Relaxed structures from a DFT study of Hf on Si's site at the single Shockley stacking fault (4,2) on (0001) in SiC (P63mc)

They can include metastable forms and reference structures, such as a clean host or a free molecule. Learned potentials proposed many of the starting structures, and made any amorphous part.

A guest at one site (C144HfSi143), relaxed in r2SCAN:
288
Lattice="9.2357 -5.3322 0 0 10.6644 0 -1.5393 -0.8887 30.214" pbc="T T T"
Si 4.618 -2.666 0.006
Si 7.697 -2.666 0.006
Si 0.001 0 0.006
Si 3.079 0 0.006
Si 6.157 0 0.006
Si 1.54 2.665 0.006
Si 4.619 2.666 0.006
Si 7.697 2.666 0.006
Si 0 5.331 0.006
Si 3.079 5.331 0.006
Si 6.158 5.332 0.006
Si 1.54 7.998 0.006
C 4.618 -2.666 1.899
C 7.697 -2.666 1.898
C 0 0 1.898
C 3.079 0 1.898
C 6.157 0 1.899
C 1.54 2.666 1.898
C 4.618 2.666 1.898
C 7.697 2.666 1.899
C 0 5.332 1.899
C 3.079 5.332 1.899
C 6.158 5.333 1.899
C 1.54 7.998 1.898
Si 6.158 -3.554 2.522
Si 1.54 -0.888 2.522
Si 4.618 -0.888 2.522
Si 7.697 -0.888 2.522
Si 0 1.778 2.522
Si 3.079 1.778 2.522
Si 6.158 1.778 2.522
Si 1.54 4.444 2.522
Si 4.618 4.444 2.522
Si 7.697 4.444 2.522
Si 0.001 7.11 2.522
Si 3.079 7.11 2.522
C 6.158 -3.554 4.409
C 1.54 -0.888 4.409
C 4.618 -0.888 4.409
C 7.697 -0.888 4.409
C 0 1.778 4.409
C 3.079 1.778 4.409
C 6.158 1.778 4.409
C 1.54 4.444 4.409
C 4.618 4.444 4.409
C 7.697 4.444 4.409
C 0 7.11 4.409
C 3.079 7.11 4.409
Si 7.697 -4.443 5.035
Si 3.079 -1.777 5.035
Si 6.158 -1.777 5.035
Si 1.54 0.889 5.034
Si 4.618 0.889 5.035
Si 7.697 0.889 5.035
Si 0 3.555 5.035
Si 3.079 3.555 5.035
Si 6.158 3.555 5.035
Si 1.54 6.221 5.035
Si 4.618 6.222 5.035
Si 0.001 8.888 5.035
C 7.697 -4.443 6.921
C 3.079 -1.777 6.921
C 6.157 -1.777 6.922
C 1.539 0.889 6.921
C 4.618 0.889 6.922
C 7.697 0.889 6.922
C 0 3.555 6.921
C 3.079 3.555 6.921
C 6.158 3.556 6.921
C 1.54 6.222 6.922
C 4.618 6.222 6.922
C 0 8.888 6.921
Si 4.618 -2.665 7.552
Si 7.697 -2.666 7.552
Si 0 0.001 7.552
Si 3.079 0.001 7.552
Si 6.157 0.001 7.551
Si 1.54 2.666 7.552
Si 4.618 2.667 7.552
Si 7.697 2.667 7.552
Si 0 5.332 7.552
Si 3.079 5.333 7.551
Si 6.158 5.333 7.552
Si 1.539 7.999 7.552
C 4.618 -2.665 9.444
C 7.697 -2.666 9.444
C 0 0 9.445
C 3.078 0.001 9.444
C 6.157 0 9.444
C 1.54 2.666 9.444
C 4.619 2.667 9.444
C 7.697 2.667 9.444
C 0 5.332 9.444
C 3.079 5.333 9.444
C 6.158 5.333 9.444
C 1.539 7.999 9.444
Si 7.697 -4.443 10.069
Si 3.078 -1.776 10.069
Si 6.158 -1.777 10.067
Si 1.539 0.889 10.069
Si 4.618 0.889 10.067
Si 7.697 0.889 10.067
Si 0 3.554 10.069
Si 3.079 3.555 10.067
Si 6.158 3.556 10.069
Si 1.54 6.222 10.067
Si 4.618 6.221 10.067
Si 0 8.888 10.069
C 7.697 -4.444 11.957
C 3.078 -1.777 11.957
C 6.158 -1.778 11.953
C 1.539 0.889 11.957
C 4.618 0.888 11.953
C 7.697 0.889 11.953
C 0.001 3.553 11.957
C 3.078 3.555 11.953
C 6.159 3.556 11.957
C 1.54 6.222 11.953
C 4.619 6.22 11.953
C 0 8.888 11.957
Si 6.157 -3.555 12.58
Si 1.538 -0.888 12.586
Si 4.619 -0.89 12.579
Si 7.697 -0.887 12.579
Si 0 1.775 12.586
Si 3.079 1.778 12.58
Si 6.156 1.777 12.579
Si 1.54 4.445 12.579
Si 4.617 4.443 12.579
Si 7.699 4.445 12.586
Si 0 7.109 12.58
Si 3.08 7.109 12.579
C 6.158 -3.555 14.468
C 1.538 -0.888 14.478
C 4.621 -0.892 14.464
C 7.697 -0.886 14.464
C 0.001 1.775 14.478
C 3.079 1.777 14.467
C 6.154 1.775 14.464
C 1.539 4.447 14.464
C 4.615 4.441 14.464
C 7.699 4.444 14.478
C 0.001 7.109 14.468
C 3.083 7.108 14.464
Si 4.62 -2.667 15.095
Si 7.695 -2.66 15.09
Si 0.001 -0.001 15.117
Si 3.086 -0.003 15.09
Si 6.158 -0.001 15.093
Si 1.541 2.672 15.09
Si 4.617 2.665 15.095
Si 7.692 2.661 15.09
Si 0.001 5.333 15.095
Si 3.079 5.332 15.093
Si 6.151 5.329 15.09
Si 1.545 7.993 15.09
C 4.619 -2.668 16.985
C 7.693 -2.652 16.97
C 0.001 -0.001 17.037
C 3.094 -0.006 16.97
C 6.158 -0.001 16.979
C 1.544 2.68 16.97
C 4.618 2.665 16.985
C 7.686 2.654 16.97
C 0.001 5.331 16.985
C 3.079 5.331 16.979
C 6.143 5.326 16.97
C 1.551 7.986 16.97
Si 7.652 -4.419 17.596
Si 3.079 -1.779 17.613
Si 6.153 -1.772 17.618
Si 1.585 0.913 17.596
Si 4.627 0.888 17.618
Si 7.694 0.879 17.618
Si 0.001 3.554 17.613
Si 3.084 3.56 17.618
Si 6.157 3.553 17.613
Si 1.543 6.212 17.618
Si 4.61 6.221 17.618
Si 0.001 8.834 17.596
C 7.511 -4.338 19.442
C 1.726 0.994 19.442
C 0.001 8.671 19.442
C 3.073 -1.776 19.511
C 6.133 -1.752 19.514
C 4.654 0.895 19.514
C 7.687 0.852 19.514
C 0.001 3.545 19.511
C 3.104 3.58 19.514
C 6.164 3.557 19.511
C 1.551 6.184 19.514
C 4.583 6.227 19.514
Si 4.612 -2.664 20.14
Si 7.663 -2.633 20.136
Hf 0.001 -0.002 20.077
Si 3.127 0.009 20.136
Si 6.158 -0.002 20.147
Si 7.683 2.618 20.136
Si 1.573 2.7 20.136
Si 4.625 2.668 20.14
Si 0.001 5.323 20.14
Si 3.079 5.33 20.147
Si 6.11 5.342 20.136
Si 1.554 7.95 20.136
C 4.617 -2.667 22.031
C 7.695 -2.666 22.031
C 3.082 -0.002 22.031
C 6.158 -0.002 22.036
C 1.541 2.666 22.031
C 4.62 2.665 22.031
C 7.696 2.662 22.031
C 0.001 5.329 22.031
C 3.079 5.33 22.036
C 6.155 5.331 22.031
C 1.541 7.994 22.031
C 0 -0.002 22.19
Si 6.157 -3.556 22.666
Si 1.551 -0.897 22.694
Si 4.62 -0.891 22.668
Si 7.696 -0.889 22.668
Si 0 1.788 22.694
Si 3.08 1.776 22.666
Si 6.156 1.774 22.668
Si 1.541 4.443 22.668
Si 4.616 4.441 22.668
Si 7.686 4.435 22.694
Si 0 7.106 22.666
Si 3.08 7.106 22.668
C 6.159 -3.557 24.562
C 1.553 -0.898 24.583
C 4.62 -0.891 24.562
C 7.697 -0.888 24.562
C 0 1.791 24.583
C 3.077 1.775 24.562
C 6.156 1.774 24.562
C 1.54 4.444 24.562
C 4.616 4.441 24.562
C 7.683 4.434 24.583
C 0 7.11 24.562
C 3.081 7.107 24.562
Si 4.619 -2.668 25.187
Si 7.695 -2.663 25.194
Si 0 -0.002 25.183
Si 3.084 -0.002 25.194
Si 6.158 -0.002 25.187
Si 1.542 2.669 25.194
Si 4.617 2.664 25.187
Si 7.694 2.66 25.194
Si 0 5.332 25.187
Si 3.079 5.331 25.187
Si 6.152 5.33 25.194
Si 1.543 7.993 25.194
C 4.618 -2.667 27.075
C 7.694 -2.666 27.08
C 0 -0.001 27.074
C 3.082 0 27.08
C 6.158 -0.001 27.075
C 1.542 2.666 27.08
C 4.619 2.665 27.075
C 7.697 2.662 27.08
C 0 5.33 27.075
C 3.079 5.331 27.075
C 6.155 5.333 27.08
C 1.54 7.994 27.08
Si 7.697 -4.445 27.702
Si 3.079 -1.779 27.703
Si 6.156 -1.778 27.703
Si 1.54 0.888 27.702
Si 4.62 0.889 27.703
Si 7.697 0.886 27.703
Si 0 3.554 27.703
Si 3.08 3.554 27.703
Si 6.157 3.554 27.703
Si 1.54 6.218 27.703
Si 4.617 6.221 27.703
Si 0 8.886 27.702
C 7.697 -4.444 29.589
C 3.079 -1.778 29.589
C 6.157 -1.777 29.59
C 1.54 0.888 29.589
C 4.619 0.889 29.59
C 7.697 0.887 29.59
C 0 3.554 29.589
C 3.08 3.555 29.59
C 6.158 3.554 29.589
C 1.54 6.219 29.59
C 4.617 6.221 29.59
C 0 8.886 29.589

A guest at one site (C144HfSi143), relaxed in r2SCAN:
288
Lattice="9.2357 -5.3322 0 0 10.6644 0 -1.5393 -0.8887 30.214" pbc="T T T"
C 3.079 -0.215 1.819
C 1.353 2.773 1.819
C 4.804 2.773 1.819
C 4.629 -2.701 1.892
C 7.661 -2.658 1.892
C 0.007 0.004 1.888
C 6.151 0.004 1.888
C 7.732 2.674 1.892
C 3.079 5.324 1.888
C -0.025 5.359 1.892
C 6.182 5.359 1.892
C 1.529 7.963 1.892
Si 6.157 -3.555 2.525
Si 1.525 -0.935 2.514
Si 4.632 -0.935 2.514
Si 7.69 -0.885 2.518
Si -0.047 1.788 2.514
Hf 3.079 1.777 2.453
Si 6.205 1.788 2.514
Si 7.703 4.447 2.518
Si 1.506 4.479 2.514
Si 4.651 4.479 2.514
Si 0 7.109 2.525
Si 3.079 7.102 2.518
C 6.157 -3.555 4.415
C 1.538 -0.891 4.409
C 4.619 -0.891 4.409
C 7.695 -0.888 4.409
C -0.003 1.777 4.409
C 6.16 1.777 4.409
C 1.538 4.446 4.409
C 4.619 4.446 4.409
C 7.698 4.444 4.409
C 0 7.109 4.415
C 3.079 7.108 4.409
C 3.079 1.777 4.566
Si 7.695 -4.445 5.042
Si 3.079 -1.779 5.037
Si 6.159 -1.779 5.042
Si 7.698 0.888 5.042
Si -0.001 3.555 5.037
Si 6.158 3.555 5.037
Si 1.539 6.223 5.042
Si 4.618 6.223 5.042
Si -0.002 8.886 5.042
Si 1.53 0.883 5.068
Si 4.628 0.883 5.068
Si 3.079 3.566 5.068
C 7.695 -4.445 6.93
C 3.079 -1.777 6.927
C 6.159 -1.778 6.93
C 7.698 0.887 6.93
C 0.001 3.554 6.927
C 6.156 3.554 6.927
C 1.54 6.223 6.93
C 4.617 6.223 6.93
C -0.002 8.887 6.93
C 1.526 0.881 6.951
C 4.631 0.881 6.951
C 3.079 3.57 6.951
Si 4.619 -2.665 7.561
Si 7.697 -2.668 7.561
Si -0.007 -0.004 7.572
Si 3.079 -0.001 7.566
Si 6.164 -0.004 7.572
Si 1.538 2.666 7.566
Si 4.619 2.666 7.566
Si 7.695 2.664 7.561
Si 0.002 5.332 7.561
Si 3.079 5.34 7.572
Si 6.155 5.332 7.561
Si 1.538 8 7.561
C 4.618 -2.665 9.454
C 7.697 -2.667 9.454
C -0.004 -0.003 9.462
C 3.078 -0.001 9.458
C 6.161 -0.003 9.462
C 1.539 2.666 9.458
C 4.618 2.666 9.458
C 7.695 2.665 9.454
C 0.001 5.332 9.454
C 3.078 5.337 9.462
C 6.156 5.332 9.454
C 1.539 7.999 9.454
Si 7.694 -4.444 10.082
Si 3.078 -1.778 10.08
Si 6.158 -1.779 10.082
Si 1.538 0.888 10.08
Si 4.619 0.888 10.08
Si 7.698 0.888 10.082
Si 0 3.555 10.08
Si 3.078 3.556 10.08
Si 6.157 3.555 10.08
Si 1.539 6.223 10.082
Si 4.618 6.223 10.082
Si -0.002 8.886 10.082
C 7.695 -4.443 11.968
C 3.078 -1.778 11.967
C 6.157 -1.779 11.968
C 1.539 0.888 11.967
C 4.618 0.888 11.968
C 7.697 0.889 11.968
C 0 3.555 11.967
C 3.078 3.555 11.968
C 6.157 3.555 11.967
C 1.538 6.221 11.968
C 4.618 6.221 11.968
C 0 8.886 11.968
Si 6.157 -3.555 12.595
Si 1.539 -0.889 12.593
Si 4.618 -0.889 12.593
Si 7.696 -0.889 12.594
Si 0 1.777 12.593
Si 3.078 1.777 12.593
Si 6.157 1.777 12.593
Si 1.539 4.444 12.593
Si 4.618 4.444 12.593
Si 7.696 4.443 12.594
Si 0 7.109 12.595
Si 3.078 7.11 12.594
C 6.157 -3.555 14.482
C 1.539 -0.889 14.481
C 4.618 -0.889 14.481
C 7.696 -0.889 14.481
C 0 1.777 14.481
C 3.078 1.777 14.481
C 6.157 1.777 14.481
C 1.539 4.443 14.481
C 4.618 4.443 14.481
C 7.696 4.443 14.481
C 0 7.109 14.482
C 3.078 7.109 14.481
Si 4.618 -2.666 15.107
Si 7.696 -2.666 15.107
Si 0 0 15.106
Si 3.078 0 15.106
Si 6.157 0 15.106
Si 1.539 2.666 15.106
Si 4.618 2.666 15.106
Si 7.696 2.666 15.107
Si 0 5.332 15.107
Si 3.078 5.332 15.106
Si 6.157 5.332 15.107
Si 1.539 7.998 15.107
C 4.618 -2.666 16.993
C 7.696 -2.666 16.993
C 0 0 16.993
C 3.078 0 16.993
C 6.157 0 16.993
C 1.539 2.666 16.993
C 4.618 2.666 16.993
C 7.696 2.666 16.993
C 0 5.332 16.993
C 3.078 5.332 16.993
C 6.157 5.332 16.993
C 1.539 7.998 16.993
Si 7.696 -4.444 17.624
Si 3.078 -1.777 17.624
Si 6.157 -1.778 17.624
Si 1.539 0.888 17.624
Si 4.618 0.888 17.623
Si 7.696 0.888 17.624
Si 0 3.555 17.624
Si 3.078 3.555 17.623
Si 6.157 3.554 17.624
Si 1.539 6.221 17.624
Si 4.618 6.221 17.624
Si 0 8.887 17.624
C 7.696 -4.444 19.516
C 3.078 -1.777 19.516
C 6.157 -1.778 19.516
C 1.539 0.888 19.516
C 4.618 0.888 19.516
C 7.696 0.888 19.516
C 0 3.554 19.516
C 3.078 3.554 19.516
C 6.157 3.554 19.516
C 1.539 6.221 19.516
C 4.618 6.221 19.516
C 0 8.887 19.516
Si 4.618 -2.666 20.139
Si 7.697 -2.667 20.139
Si 0 0 20.14
Si 3.078 0 20.14
Si 6.157 0 20.139
Si 1.539 2.666 20.14
Si 4.617 2.666 20.139
Si 7.696 2.666 20.139
Si 0 5.332 20.139
Si 3.078 5.332 20.139
Si 6.157 5.332 20.139
Si 1.539 7.998 20.139
C 4.618 -2.666 22.026
C 7.697 -2.667 22.026
C 0 0 22.026
C 3.078 0 22.026
C 6.157 -0.001 22.026
C 1.539 2.665 22.026
C 4.617 2.665 22.026
C 7.696 2.666 22.026
C 0 5.332 22.026
C 3.078 5.332 22.026
C 6.157 5.332 22.026
C 1.539 7.999 22.026
Si 6.157 -3.555 22.656
Si 1.539 -0.889 22.658
Si 4.617 -0.889 22.657
Si 7.697 -0.889 22.656
Si 0 1.777 22.658
Si 3.078 1.777 22.658
Si 6.157 1.777 22.656
Si 1.539 4.442 22.657
Si 4.617 4.443 22.656
Si 7.697 4.444 22.657
Si 0 7.11 22.656
Si 3.078 7.11 22.656
C 6.158 -3.556 24.547
C 7.697 -0.889 24.547
C 6.156 1.777 24.547
C 4.617 4.443 24.547
C 0 7.11 24.547
C 3.079 7.11 24.547
C 1.539 -0.889 24.551
C 4.616 -0.888 24.551
C 0 1.777 24.551
C 3.078 1.777 24.551
C 1.539 4.442 24.551
C 7.698 4.444 24.551
Si 4.619 -2.667 25.171
Si 7.696 -2.666 25.172
Si 0.002 0.001 25.177
Si 3.077 0.001 25.177
Si 6.158 -0.001 25.171
Si 1.539 2.664 25.177
Si 4.618 2.666 25.172
Si 7.695 2.665 25.171
Si 0 5.333 25.171
Si 3.078 5.333 25.171
Si 6.156 5.331 25.171
Si 1.539 7.998 25.172
C 4.621 -2.668 27.056
C 7.696 -2.666 27.059
C 0.002 0.001 27.069
C 3.077 0.001 27.069
C 6.16 -0.003 27.056
C 1.539 2.664 27.069
C 4.618 2.666 27.059
C 7.693 2.664 27.056
C 0.001 5.336 27.056
C 3.078 5.336 27.056
C 6.154 5.33 27.056
C 1.539 7.998 27.059
Si 7.69 -4.446 27.681
Si 3.084 -1.782 27.681
Si 6.158 -1.778 27.687
Si 1.539 0.888 27.709
Si 4.625 0.886 27.681
Si 7.696 0.888 27.684
Si -0.002 3.561 27.681
Si 3.08 3.561 27.681
Si 6.156 3.554 27.687
Si 1.539 6.222 27.687
Si 4.618 6.221 27.684
Si -0.005 8.882 27.681
C 7.681 -4.448 29.561
C 3.09 -1.789 29.561
C 6.158 -1.778 29.576
C 1.539 0.888 29.628
C 4.633 0.884 29.561
C 7.696 0.888 29.571
C -0.004 3.57 29.561
C 3.082 3.57 29.561
C 6.157 3.554 29.576
C 1.539 6.221 29.576
C 4.618 6.221 29.571
C -0.011 8.876 29.561
Si 6.149 -3.554 30.21
Si -1.539 -0.889 30.204
Si 1.539 -0.941 30.187
Si 4.618 -0.889 30.204
Si 7.691 -0.882 30.21
Si -0.045 1.803 30.187
Si 3.124 1.803 30.187
Si 6.166 1.778 30.21
Si 1.539 4.444 30.204
Si 4.623 4.45 30.21
Si -0.003 7.101 30.21
Si 3.082 7.101 30.21

A guest at one site (C144HfSi143), relaxed in r2SCAN:
288
Lattice="9.2357 -5.3322 0 0 10.6644 0 -1.5393 -0.8887 30.214" pbc="T T T"
Si 4.626 -2.67 -0.001
Hf 0 0 0.002
Si 6.158 0 0
Si 4.61 2.662 -0.001
Si 0 5.342 -0.001
Si 3.079 5.333 0
C 4.62 -2.667 1.896
C 7.699 -2.662 1.897
C 3.08 -0.003 1.897
C 6.157 0.001 1.898
C 1.537 2.67 1.897
C 4.616 2.666 1.896
C 7.692 2.667 1.897
C 0 5.335 1.896
C 3.079 5.333 1.898
C 6.156 5.329 1.897
C 1.544 8 1.897
C 0 0.001 2.089
Si 6.159 -3.555 2.521
Si 4.621 -0.891 2.526
Si 7.697 -0.884 2.526
Si 3.078 1.777 2.521
Si 6.154 1.777 2.526
Si 1.539 4.448 2.526
Si 4.615 4.442 2.526
Si 0 7.112 2.521
Si 3.083 7.109 2.526
Si 1.556 -0.898 2.568
Si 0 1.797 2.568
Si 7.68 4.434 2.568
C 6.159 -3.555 4.412
C 1.555 -0.897 4.447
C 4.62 -0.891 4.416
C 7.698 -0.885 4.416
C 0 1.796 4.447
C 3.077 1.777 4.412
C 6.154 1.777 4.416
C 1.538 4.447 4.416
C 4.616 4.442 4.416
C 7.681 4.435 4.447
C 0 7.113 4.412
C 3.082 7.11 4.416
Si 6.16 -1.777 5.041
Si 4.616 0.887 5.041
Si 7.696 0.892 5.041
Si 3.076 3.555 5.041
Si 1.54 6.224 5.041
Si 4.62 6.22 5.041
Si 7.695 -4.442 5.052
Si 3.088 -1.782 5.057
Si 1.541 0.89 5.052
Si 6.148 3.55 5.057
Si 0 3.567 5.057
Si 0 8.886 5.052
C 7.695 -4.442 6.937
C 3.085 -1.78 6.94
C 6.159 -1.777 6.93
C 1.541 0.89 6.937
C 4.617 0.888 6.93
C 7.696 0.891 6.93
C 0 3.562 6.94
C 3.077 3.555 6.93
C 6.151 3.552 6.94
C 1.54 6.223 6.93
C 4.619 6.221 6.93
C 0 8.886 6.937
Si 4.622 -2.668 7.565
Si 7.697 -2.664 7.565
Si 0 0.001 7.565
Si 3.08 -0.001 7.565
Si 6.157 0.001 7.56
Si 1.539 2.669 7.565
Si 4.614 2.665 7.565
Si 7.695 2.666 7.565
Si 0 5.337 7.565
Si 3.079 5.333 7.56
Si 6.156 5.331 7.565
Si 1.541 7.999 7.565
C 4.62 -2.667 9.457
C 7.697 -2.665 9.456
C 0 0.001 9.456
C 3.079 0 9.456
C 6.157 0.001 9.454
C 1.539 2.667 9.456
C 4.616 2.666 9.457
C 7.696 2.667 9.456
C 0 5.335 9.457
C 3.079 5.333 9.454
C 6.157 5.332 9.456
C 1.54 7.999 9.456
Si 7.696 -4.443 10.079
Si 3.08 -1.777 10.079
Si 6.158 -1.777 10.08
Si 1.54 0.889 10.079
Si 4.618 0.889 10.08
Si 7.696 0.89 10.08
Si 0 3.557 10.079
Si 3.078 3.556 10.08
Si 6.156 3.555 10.079
Si 1.54 6.222 10.08
Si 4.618 6.221 10.08
Si 0 8.887 10.08
C 7.697 -4.443 11.966
C 3.079 -1.777 11.966
C 6.158 -1.777 11.966
C 1.54 0.889 11.966
C 4.618 0.889 11.966
C 7.696 0.889 11.966
C 0 3.556 11.966
C 3.079 3.556 11.966
C 6.157 3.555 11.966
C 1.54 6.221 11.966
C 4.618 6.221 11.966
C 0 8.887 11.966
Si 6.157 -3.554 12.592
Si 1.54 -0.888 12.591
Si 4.618 -0.888 12.592
Si 7.697 -0.888 12.592
Si 0 1.778 12.591
Si 3.079 1.778 12.592
Si 6.157 1.778 12.592
Si 1.54 4.444 12.592
Si 4.618 4.444 12.592
Si 7.697 4.444 12.591
Si 0 7.11 12.592
Si 3.079 7.11 12.592
C 6.157 -3.554 14.478
C 1.54 -0.888 14.478
C 4.618 -0.888 14.479
C 7.697 -0.888 14.479
C 0 1.778 14.478
C 3.079 1.778 14.478
C 6.157 1.778 14.479
C 1.54 4.444 14.479
C 4.618 4.444 14.479
C 7.697 4.444 14.478
C 0 7.11 14.478
C 3.079 7.11 14.479
Si 4.618 -2.666 15.104
Si 7.697 -2.666 15.103
Si 0 0 15.103
Si 3.079 0 15.103
Si 6.157 0.001 15.104
Si 1.54 2.667 15.103
Si 4.618 2.667 15.104
Si 7.697 2.667 15.104
Si 0 5.333 15.104
Si 3.079 5.333 15.104
Si 6.157 5.333 15.104
Si 1.54 7.999 15.103
C 4.618 -2.666 16.99
C 7.697 -2.666 16.99
C 0 0 16.99
C 3.079 0 16.99
C 6.158 0 16.99
C 1.54 2.666 16.99
C 4.618 2.667 16.99
C 7.697 2.667 16.99
C 0 5.333 16.99
C 3.079 5.333 16.99
C 6.158 5.333 16.99
C 1.54 7.999 16.99
Si 7.697 -4.443 17.62
Si 3.079 -1.777 17.62
Si 6.158 -1.777 17.62
Si 1.54 0.889 17.62
Si 4.618 0.889 17.62
Si 7.697 0.889 17.62
Si 0 3.555 17.62
Si 3.079 3.555 17.62
Si 6.157 3.555 17.62
Si 1.54 6.221 17.62
Si 4.618 6.221 17.62
Si 0.001 8.887 17.62
C 7.697 -4.443 19.512
C 3.079 -1.777 19.511
C 6.158 -1.777 19.511
C 1.54 0.889 19.512
C 4.618 0.889 19.511
C 7.697 0.889 19.512
C 0 3.555 19.511
C 3.079 3.555 19.511
C 6.158 3.555 19.512
C 1.54 6.221 19.511
C 4.618 6.221 19.512
C 0.001 8.887 19.512
Si 4.619 -2.665 20.135
Si 7.697 -2.665 20.135
Si 0 0 20.135
Si 3.079 0 20.135
Si 6.157 0.001 20.135
Si 1.539 2.667 20.135
Si 4.618 2.666 20.135
Si 7.697 2.667 20.135
Si 0.001 5.333 20.135
Si 3.079 5.332 20.135
Si 6.158 5.332 20.135
Si 1.54 7.998 20.135
C 4.62 -2.665 22.02
C 7.697 -2.664 22.021
C 0 0 22.021
C 3.079 -0.001 22.02
C 6.157 0.001 22.02
C 1.539 2.667 22.02
C 4.617 2.666 22.021
C 7.697 2.667 22.021
C 0.002 5.333 22.02
C 3.079 5.331 22.02
C 6.158 5.332 22.021
C 1.541 7.998 22.021
Si 7.697 -0.885 22.649
Si 3.076 1.776 22.649
Si 3.082 7.108 22.649
Si 6.158 -3.554 22.651
Si 1.54 -0.889 22.652
Si 4.618 -0.888 22.653
Si 0.001 1.778 22.651
Si 6.158 1.778 22.651
Si 1.54 4.444 22.653
Si 4.618 4.444 22.651
Si 7.697 4.444 22.653
Si 0.001 7.11 22.651
C 6.159 -3.554 24.543
C 1.54 -0.89 24.543
C 4.618 -0.888 24.548
C 7.697 -0.88 24.539
C -0.001 1.779 24.543
C 3.072 1.773 24.539
C 6.156 1.779 24.543
C 1.54 4.444 24.548
C 4.619 4.442 24.543
C 7.697 4.444 24.546
C 0.002 7.111 24.543
C 3.087 7.106 24.539
Si 4.622 -2.667 25.171
Si 7.697 -2.654 25.157
Si 0.001 0 25.169
Si 3.076 -0.002 25.171
Si 6.157 0.004 25.171
Si 1.537 2.665 25.171
Si 4.609 2.661 25.157
Si 7.697 2.666 25.169
Si 0.001 5.336 25.171
Si 3.082 5.331 25.171
Si 6.157 5.333 25.169
Si 1.55 7.993 25.157
C 7.697 -2.641 27.033
C 4.597 2.654 27.033
C 1.561 7.986 27.033
C 4.625 -2.668 27.06
C -0.001 0 27.06
C 3.074 -0.004 27.06
C 6.156 0.007 27.06
C 1.533 2.665 27.06
C 7.697 2.668 27.06
C 0.002 5.339 27.06
C 3.084 5.328 27.06
C 6.159 5.332 27.06
Si 7.697 -4.409 27.659
Si 3.087 -1.783 27.686
Si 6.159 -1.768 27.686
Si 1.537 0.887 27.691
Si 4.61 0.885 27.686
Si 7.697 0.893 27.691
Si 3.071 3.55 27.686
Si 6.128 3.538 27.659
Si 0 3.565 27.686
Si 1.548 6.217 27.686
Si 4.622 6.219 27.691
Si 0.031 8.87 27.659
C 7.697 -4.255 29.512
C 5.994 3.461 29.512
C 0.164 8.793 29.512
C 3.111 -1.787 29.578
C 6.15 -1.745 29.578
C 1.533 0.885 29.583
C 4.594 0.867 29.578
C 7.697 0.897 29.583
C 3.047 3.545 29.578
C 0.008 3.588 29.578
C 1.564 6.199 29.578
C 4.625 6.217 29.583
Si 6.15 -3.51 30.207
Si 1.582 -0.904 30.207
Si 6.123 1.749 30.207
Si 0.008 1.822 30.207
Si 4.576 4.429 30.207
Si 0.035 7.081 30.207
